Relaxed structures: amorphous Hf80Zr20 oxynitride with 41% N

A learned potential made each cell by melting and quenching, and DFT then relaxed it at 0 K.

A cell of the glass, with its volume free (Hf30N26O37Zr8), relaxed in r2SCAN+rVV10:
101
Lattice="10.851 0 0 0 10.851 0 0 0 10.851" pbc="T T T"
N 1.661 6.413 0.326
O 8.952 2.84 0.447
Zr 10.07 1.149 0.466
Hf 6.65 7.393 0.478
Hf 10.453 7.14 0.629
Hf 2.828 10.845 0.737
O 10.13 5.142 0.841
O 5.666 1.141 0.872
Zr 2.946 7.8 1.043
O 4.618 6.784 1.199
Hf 1.055 4.097 1.27
O 8.162 0.691 1.475
Hf 7.178 2.468 1.493
Hf 6.378 10.313 1.509
O 0.661 2.165 1.807
O 7.646 4.479 1.927
N 5.111 3.317 1.953
O 4.482 9.58 1.975
O 1.72 9.713 2.047
Hf 5.627 5.275 2.114
O 3.049 1.305 2.341
O 10.315 0.007 2.377
O 2.493 4.499 2.533
N 6.964 6.914 2.63
N 10.046 7.481 2.603
O 2.567 7.616 3.124
N 7.336 9.916 3.204
Hf 1.192 0.693 3.254
Hf 3.589 3.004 3.407
O 10.578 4.207 3.436
Hf 8.888 5.269 3.429
O 7.633 2.15 3.487
Hf 8.282 8.211 3.544
Hf 8.76 0.458 3.653
O 4.727 5.394 3.905
Hf 0.591 8.407 3.865
Hf 3.88 9.208 3.911
Hf 2.813 6.135 4.613
O 2.027 9.916 4.612
O 2.293 1.737 4.723
N 10.552 1.351 4.773
N 7.389 4.543 4.758
O 2.405 4.117 4.887
Zr 6.178 6.526 5.03
N 8.501 6.689 5.042
N 9.771 9.466 4.951
N 4.731 10.702 5.008
Hf 0.523 3.268 5.095
N 0.915 6.898 5.072
O 4.724 2.961 5.163
N 4.266 7.642 5.248
Zr 6.701 2.675 5.321
O 6.947 8.536 5.393
O 7.688 0.66 5.742
Zr 3.085 0.194 6.228
N 10.189 4.403 6.276
Hf 6.183 10.169 6.383
Hf 10.238 0.315 6.537
Hf 8.822 8.295 6.452
Hf 8.34 5.137 6.644
Hf 3.338 3.543 6.719
N 2.829 5.67 6.822
O 6.327 6.094 7.042
Hf 0.742 6.385 7.047
N 6.941 3.385 7.249
N 1.428 2.931 7.29
O 3.611 1.615 7.418
Zr 3.747 7.541 7.414
O 1.256 0.079 7.511
O 9.563 6.779 7.486
N 4.34 9.635 7.503
O 9.431 1.754 7.67
O 7.472 9.02 7.819
O 9.985 9.499 7.849
N 1.78 7.901 7.957
O 6.275 0.528 8.212
Zr 10.537 3.536 8.197
Hf 7.555 1.965 8.625
N 4.075 3.845 8.736
Hf 5.84 4.834 8.701
O 8.715 4.532 8.751
O 0.734 5.229 8.795
O 4.342 6.5 9.046
Hf 1.152 9.475 9.025
Hf 2.108 2.01 9.148
Hf 4.886 10.264 9.347
Hf 2.614 5.37 9.496
Hf 8.58 9.185 9.516
O 8.836 0.297 9.84
O 0.172 2.512 9.886
N 3.77 1.049 10.015
N 6.649 3.092 10.116
O 10.581 8.865 10.322
N 3.139 9.222 10.303
O 1.194 0.363 10.39
N 6.523 9.314 10.519
N 6.339 5.54 10.615
N 8.546 7.174 10.62
N 2.479 3.575 10.658
Hf 8.318 4.789 10.69
Zr 4.591 2.8 10.753

A cell of the glass, with its volume free (Hf31N26O37Zr7), relaxed in r2SCAN+rVV10:
101
Lattice="10.9507 0 0 0 10.9507 0 0 0 10.9507" pbc="T T T"
Hf 1.443 2.853 0.116
O 0.666 6.895 0.233
N 6.651 9.682 0.193
N 0.115 4.328 0.737
Hf 1.574 10.806 0.723
Hf 9.377 3.069 1.002
N 6.364 5.649 1.009
O 3.022 6.22 0.999
O 9.006 7.782 1.027
Hf 4.693 9.904 1.033
Zr 6.937 7.689 1.188
O 2.705 1.587 1.305
O 5.349 2.95 1.399
N 8.3 1.046 1.469
Zr 4.442 4.844 1.549
N 2.738 9.209 1.54
N 10.795 9.788 1.508
N 0.181 1.824 1.733
Hf 1.111 5.73 1.981
O 5.274 8.321 2.277
Hf 6.722 1.865 2.431
O 5.115 0.366 2.454
Hf 9.891 0.346 2.561
N 8.031 3.462 2.719
N 2.408 4.246 2.72
Hf 9.536 8.054 2.969
Hf 7.13 5.265 3.204
N 10.498 6.246 3.222
N 7.518 7.285 3.206
Hf 1.822 2.314 3.256
N 5.052 5.464 3.439
Hf 2.254 8.991 3.547
O 8.622 9.833 3.478
N 2.319 6.891 3.767
N 2.016 0.215 4.051
Hf 5.531 7.703 4.136
O 0.315 8.778 4.134
Hf 4.088 0.492 4.258
O 6.924 1.298 4.346
N 3.703 2.529 4.412
Hf 3.205 5.156 4.447
O 9.769 0.903 4.527
N 4.071 9.253 4.72
O 0.752 2.565 4.919
Hf 0.526 6.805 4.952
N 7.169 5.135 5.314
Zr 8.17 10.609 5.295
Hf 7.666 2.917 5.446
O 6.696 9.07 5.371
Hf 0.494 0.644 5.735
O 1.382 5.093 5.714
O 4.433 6.58 5.691
O 9.447 3.834 5.807
N 9.76 7.367 6.061
N 4.69 0.64 6.365
Hf 3.87 2.585 6.433
O 9.748 10.169 6.404
Hf 8.83 5.655 6.541
Hf 5.092 9.631 6.538
O 1.428 7.871 6.65
O 7.834 1.287 6.744
N 5.99 3.184 6.719
Zr 0.402 3.6 6.833
O 2.036 1.81 6.948
O 3.634 4.626 6.915
Hf 5.761 5.252 6.895
O 10.441 1.818 7.159
Hf 3.245 7.391 7.28
Zr 10.613 8.616 7.451
O 0.938 10.51 7.568
O 5.343 7.651 7.69
O 3.47 9.337 7.836
Hf 6.16 1.429 7.911
O 10.152 4.922 7.901
O 7.454 5.675 7.964
O 6.381 10.263 8.107
Zr 2.724 0.332 8.55
N 4.001 2.245 8.673
Zr 10.473 0.775 8.865
Hf 3.24 4.4 8.967
O 2.796 6.528 9.006
O 10.339 7.344 9.049
N 1.23 3.98 9.121
O 5.269 4.931 9.076
Hf 6.045 8.683 9.344
N 9.386 10.052 9.469
Hf 10.708 5.356 9.825
N 1.259 1.076 9.929
N 6.495 1.637 9.94
Hf 7.019 5.314 9.999
O 7.275 7.278 9.992
O 1.323 9.278 10.143
O 9.434 1.895 10.193
O 8.827 4.551 10.443
N 3.83 10.946 10.388
O 4.546 8.183 10.537
Hf 7.905 0.29 10.561
Hf 4.552 1.915 10.658
Hf 10.326 8.668 10.713
Hf 2.592 7.781 10.804
O 3.356 3.726 10.883

A cell of the glass, with its volume free (Hf30N26O37Zr8), relaxed in r2SCAN+rVV10:
101
Lattice="10.9798 0 0 0 10.9798 0 0 0 10.9798" pbc="T T T"
O 6.8 7.491 0.248
O 8.871 1.585 0.264
Hf 10.837 0.556 0.387
Hf 1.027 3.577 0.484
Hf 3.006 6.198 0.527
O 5.494 1.798 0.814
N 2.926 2.763 0.896
O 9.89 4.22 0.866
O 10.104 7.463 1.076
Zr 7.133 0.358 1.163
N 1.097 5.577 1.195
N 2.697 8.113 1.19
Hf 4.74 3.641 1.547
O 0.549 1.998 1.737
Hf 8.167 3.447 1.776
O 5.887 9.633 1.823
O 0.555 10.156 1.792
Hf 7.246 8.172 2.027
N 8.55 10.086 2.11
O 3.871 5.444 2.172
Zr 10.429 5.879 2.507
Hf 10.096 8.952 2.57
N 3.379 10.975 2.579
Hf 2.463 1.752 2.732
O 8.382 1.784 2.723
O 6.398 3.818 2.778
Zr 2.219 9.281 2.795
N 6.191 6.819 3.011
O 8.784 4.782 3.092
O 6.216 0.87 3.258
O 4.028 2.86 3.379
N 8.915 7.404 3.479
O 0.707 7.702 3.613
Hf 4.329 6.621 3.745
Hf 5.104 10.223 3.655
O 3.794 8.566 3.962
Hf 8.227 0.383 4.19
O 0.124 5.037 4.27
Zr 7.301 5.713 4.261
O 1.42 1.984 4.509
Zr 5.878 2.552 4.503
O 9.976 10.077 4.489
O 2.706 5.772 4.628
N 7.119 9.513 4.651
O 1.781 10.122 4.766
N 9.782 1.789 5.252
O 7.286 3.86 5.314
N 5.25 5.545 5.257
Hf 0.332 0.37 5.435
Hf 0.259 3.402 5.412
Hf 1 6.597 5.416
Zr 8.841 8.312 5.351
N 7.054 1.262 5.691
N 4.677 10.723 5.666
O 4.444 2.709 6.052
Hf 3.607 4.537 6.058
N 7.664 6.774 6.096
Zr 3.061 9.552 6.284
Hf 8.341 2.61 6.454
O 4.772 8.233 6.476
N 10.325 7.342 6.593
Hf 6.312 9.629 6.569
N 1.519 4.778 6.672
O 2.195 7.642 6.716
O 9.824 4.225 6.822
O 0.798 2.139 7.139
Zr 5.803 6.542 7.117
O 0.461 10.255 7.095
O 8.544 9.671 7.275
Hf 4.605 1.113 7.369
Hf 8.946 6.016 7.615
N 2.932 10.974 7.812
N 4.27 5.255 7.88
O 6.162 0.021 8.037
O 7.088 5.155 8.25
O 6.466 8.215 8.28
Hf 10.426 8.832 8.263
N 8.238 2.096 8.437
Hf 0.587 3.944 8.357
Hf 2.601 6.563 8.433
Hf 1.032 0.662 8.613
Hf 8.181 0.062 8.856
N 4.556 2.343 9.089
O 9.343 7.337 9.147
O 9.947 4.919 9.225
Hf 5.554 4.123 9.293
N 1.013 7.973 9.428
N 10.237 10.629 9.458
N 1.642 5.163 9.708
N 3.813 7.55 9.718
N 0.196 2.459 9.845
Hf 8.973 3.143 9.941
Hf 5.841 8.744 10.078
Hf 10.885 6.519 10.395
Hf 2.595 9.14 10.432
O 4.358 10.202 10.435
N 7.198 10.314 10.426
N 1.823 0.257 10.501
Hf 3.856 1.199 10.654
O 4.611 4.858 10.833
O 7.238 3.8 10.859

A cell of the glass, with its volume free (Hf29N24O36Zr7), relaxed in r2SCAN+rVV10:
96
Lattice="10.6442 0 0 0 10.6442 0 0 0 10.6442" pbc="T T T"
Hf 7.95 3.555 0.121
N 9.664 7.605 0.101
O 0.91 5.455 0.191
Hf 6.033 8.966 0.156
Hf 7.951 6.518 0.306
O 0.813 2.5 0.42
O 3.305 2.673 0.533
O 6.289 5.155 0.576
O 4.371 7.749 0.585
N 1.691 7.851 0.635
N 7.427 10.319 0.838
O 8.954 2.011 1.038
O 10.033 10.28 1.03
N 3.595 5.307 1.192
Hf 1.857 4.046 1.31
O 4.845 10.236 1.3
N 8.841 5.143 1.599
O 6.834 7.683 1.624
Zr 2.993 9.241 1.578
Hf 0.155 6.887 1.728
Hf 6.243 1.099 1.878
O 6.834 3.046 1.93
Hf 5.26 6.291 2.014
Zr 0.005 1.567 2.205
O 1.784 0.012 2.343
Hf 8.633 9.685 2.499
N 1.422 2.933 2.977
O 1.072 5.455 2.982
O 1.635 8.062 3.127
O 4.702 1.556 3.241
O 9.427 7.901 3.183
Hf 7.997 4.261 3.263
O 4.426 7.597 3.35
N 7.259 0.364 3.582
N 9.548 2.814 3.644
O 6.254 5.416 3.624
N 10.013 0.09 3.684
Hf 3.072 2.498 4.025
O 3.665 4.495 3.976
Zr 2.619 6.394 4.173
Zr 1.182 9.802 4.268
Hf 0.311 4.171 4.474
O 6.897 2.938 4.688
O 2.452 0.67 4.817
Hf 8.826 1.415 4.893
N 9.1 5.33 4.893
Hf 5.748 1.062 4.969
Hf 5.424 4.346 5.263
Hf 9.34 7.489 5.295
Hf 4.915 8.082 5.275
O 2.941 8.221 5.336
O 1.689 3.144 5.645
N 1.513 5.864 5.765
N 0.32 8.564 5.76
N 4.422 2.541 5.91
O 4.474 6.112 5.934
N 5.171 9.98 5.898
O 8.443 9.268 5.966
O 10.403 0.844 6.327
O 9.047 2.895 6.343
O 6.379 7.686 6.677
O 6.89 1.128 6.809
Zr 2.733 1.371 6.781
Hf 8.551 4.779 6.883
Hf 1.892 7.715 7.047
N 6.422 4.493 7.14
O 9.129 6.752 7.23
Hf 6.826 9.624 7.218
Hf 10.102 9.759 7.349
O 2.266 10.009 7.255
Hf 1.84 4.477 7.393
N 10.498 4.437 7.796
Hf 10.305 2.297 7.877
Hf 5.713 2.449 7.918
Hf 5.383 6.312 8.002
N 1.714 2.532 8.181
N 3.738 7.704 8.317
N 4.01 1.255 8.427
O 1.709 6.159 8.496
N 0.406 8.275 8.458
O 8.394 9.957 8.515
Hf 3.734 9.786 8.63
N 4.064 4.874 8.932
Zr 10.317 6.312 8.997
O 5.76 9.791 8.97
N 0.075 0.431 9.112
O 8.78 2.431 9.169
O 8.492 5.185 9.447
O 6.514 7.254 9.508
Hf 2.175 1.511 9.904
N 6.232 2.614 9.912
Zr 8.83 0.595 10.132
Hf 2.938 6.57 10.178
Hf 0.556 9.243 10.226
N 2.554 10.122 10.274
Hf 4.763 3.942 10.572

A cell of the glass, with its volume free (Hf30N26O37Zr8), relaxed in r2SCAN+rVV10:
101
Lattice="10.9124 0 0 0 10.9124 0 0 0 10.9124" pbc="T T T"
Hf 6.096 10.026 0.035
Hf 8.025 1.758 0.182
Zr 9.401 9.506 0.478
O 5.393 6.338 0.595
Zr 0.306 2.002 0.679
O 2.454 6.614 0.705
N 5.076 0.642 0.825
O 4.039 3.872 0.92
O 7.647 5.26 0.926
N 9.519 3.192 1.051
O 10.312 5.977 1.149
O 7.847 10.837 1.219
O 6.638 2.922 1.311
Hf 4.135 7.809 1.274
N 0.326 8.648 1.278
Hf 1.572 10.259 1.605
Hf 7.082 7.045 1.698
O 2.803 1.215 1.875
N 1.31 3.599 1.908
N 5.88 8.876 1.882
Hf 2.763 5.075 2.013
N 8.694 8.309 2.137
N 0.281 0.794 2.437
N 3.136 9.306 2.529
Hf 4.513 0.105 2.666
Hf 7.37 3.995 2.822
Zr 10.541 4.407 2.799
Hf 10.53 7.647 3.013
N 3.959 6.624 3.077
Hf 7.372 9.694 3.199
N 6.77 5.934 3.399
Zr 2.127 2.359 3.504
N 1.213 6.214 3.468
N 6.277 0.396 3.75
O 9.449 6.078 3.782
O 8.902 3.328 3.877
O 3.184 4.161 3.926
O 3.988 1.577 4.047
Hf 2.654 7.998 4.035
O 5.946 3.555 4.212
Hf 10.783 0.188 4.348
O 8.99 10.233 4.263
N 0.537 3.428 4.45
Hf 4.966 5.414 4.456
N 0.561 9.029 4.47
N 7.037 8.611 5.01
O 1.691 0.928 5.1
Hf 5.679 1.695 5.106
Hf 7.972 6.583 5.185
Zr 1.637 5.095 5.264
O 3.928 8.661 5.303
Hf 9.859 3.16 5.806
N 9.867 1 6.04
N 3.512 5.684 6.155
N 6.121 6.128 6.187
Zr 8.129 10.139 6.199
N 8.746 4.919 6.305
Hf 5.512 8.118 6.409
O 4.453 0.807 6.533
Hf 0.205 8.784 6.516
O 6.956 0.764 6.645
N 1.059 6.981 6.572
N 9.297 7.727 6.624
Hf 2.47 0.991 6.918
N 0.458 4.282 6.876
O 5.991 3.088 7.063
O 3.04 2.967 7.34
Hf 10.232 5.878 7.5
O 1.708 10.041 7.475
Zr 4.473 4.451 7.569
O 6.844 9.034 7.685
Hf 2.708 6.908 7.776
O 9.027 2.804 7.877
Hf 7.557 4.375 7.915
O 4.079 8.308 7.931
O 9.475 9.965 7.855
O 0.895 1.743 8.076
Hf 9.961 1.047 8.214
Hf 5.629 1.348 8.211
Hf 1.459 3.771 8.631
Zr 8.378 8.05 8.65
O 2.977 5.193 8.814
O 3.858 0.549 8.924
O 5.812 5.139 8.921
N 8.511 5.975 8.892
O 1.811 7.928 9.315
Hf 2.846 9.694 9.288
N 0.173 5.275 9.493
O 6.896 0.605 9.606
O 4.927 2.773 9.598
O 7.659 3.498 9.888
O 10.075 8.216 9.852
O 1.798 2.721 10.325
N 9.788 0.826 10.37
O 7.637 8.659 10.506
O 4.372 8.997 10.493
Hf 9.287 4.845 10.618
Hf 0.649 7.04 10.737
N 1.958 10.871 10.668
Hf 3.547 1.671 10.838
Hf 5.774 4.354 10.841

A cell of the glass, with its volume free (Hf31N26O37Zr7), relaxed in r2SCAN+rVV10:
101
Lattice="10.8414 0 0 0 10.8414 0 0 0 10.8414" pbc="T T T"
O 8.902 9.015 0.017
N 4.713 6.338 0.074
O 2.092 6.462 0.058
N 10.38 6.7 0.205
Hf 2.561 10.749 0.154
Zr 8.033 10.83 0.176
Hf 0.216 2.418 0.351
Hf 5.307 1.965 0.547
N 7.552 6.116 0.527
Zr 8.223 4.1 0.655
N 0.685 9.825 0.664
N 3.253 8.905 0.931
Hf 3.284 4.997 1.083
O 6.242 8.593 1.088
O 6.338 0.337 1.215
Hf 1.362 7.988 1.446
O 1.425 1.219 1.497
O 3.827 0.609 1.575
Zr 8.98 7.385 1.598
Hf 5.929 6.71 1.8
N 10.061 3.269 1.906
O 9.089 0.624 2.136
Zr 5.013 9.764 2.128
O 4.885 2.622 2.37
O 2.252 3.539 2.458
O 1.924 5.987 2.53
Hf 0.08 10.747 2.508
O 10.195 8.813 2.644
N 7.484 3.945 2.676
N 4.567 5.387 2.731
Hf 3 1.806 3.104
Hf 0.506 4.353 3.245
N 10.134 6.112 3.204
N 7.525 6.995 3.212
Hf 8.672 2.24 3.419
O 4.917 8.016 3.405
N 1.871 8.46 3.468
O 6.55 10.092 3.643
Hf 5.586 3.857 3.775
Hf 3.356 6.733 3.831
N 1.339 0.846 4.038
O 4.118 0.078 4.07
Hf 8.393 5.324 4.119
Hf 10.802 7.784 4.395
O 6.858 2.077 4.461
O 9.67 3.623 4.457
Hf 7.034 8.429 4.591
O 4.055 2.776 4.774
O 9.629 0.891 4.921
Zr 2.303 9.953 4.871
Hf 5.849 0.529 5.087
O 6.643 4.843 5.225
O 8.964 8.347 5.194
N 1.261 3.693 5.264
N 3.719 5.771 5.553
O 0.954 6.66 5.744
N 0.477 9.389 5.707
Hf 0.446 1.793 5.825
O 7.441 10.243 6.049
O 8.951 5.6 6.119
Hf 3.142 3.942 6.236
O 5.971 8.13 6.223
Hf 9.517 10.04 6.351
N 3.113 8.922 6.491
O 2.082 0.884 6.734
Zr 0.034 4.959 6.662
Hf 4.345 7.113 7.03
N 5.213 0.321 7.063
O 10.119 3.152 7.196
Hf 7.275 4.868 7.182
Hf 1.192 8.072 7.402
O 10.12 0.74 7.624
O 7.369 2.885 7.662
N 4.267 3.049 7.733
Hf 6.443 9.534 7.822
Hf 3.315 10.533 7.804
N 5.635 5.754 7.92
O 1.766 4.145 7.984
N 10.169 8.968 8.131
N 0.025 6.378 8.235
O 2.723 6.869 8.277
Hf 5.706 1.826 8.369
Hf 9.06 2.24 8.657
O 8.163 5.707 8.804
O 7.544 8.173 8.752
N 4.953 8.491 8.779
O 7.316 0.215 9.013
N 2.04 9.492 9.109
Hf 2.894 2.836 9.237
Hf 9.333 7.42 9.27
Zr 0.059 10.373 9.456
Hf 6.329 6.685 9.558
N 4.182 1.022 9.698
O 1.456 1.334 9.659
O 9.93 3.766 9.927
Hf 0.636 5.398 9.873
Hf 3.478 7.789 9.988
N 9.677 1.084 10.314
N 7.075 2.663 10.497
O 4.096 3.531 10.749
O 1.66 3.843 10.741
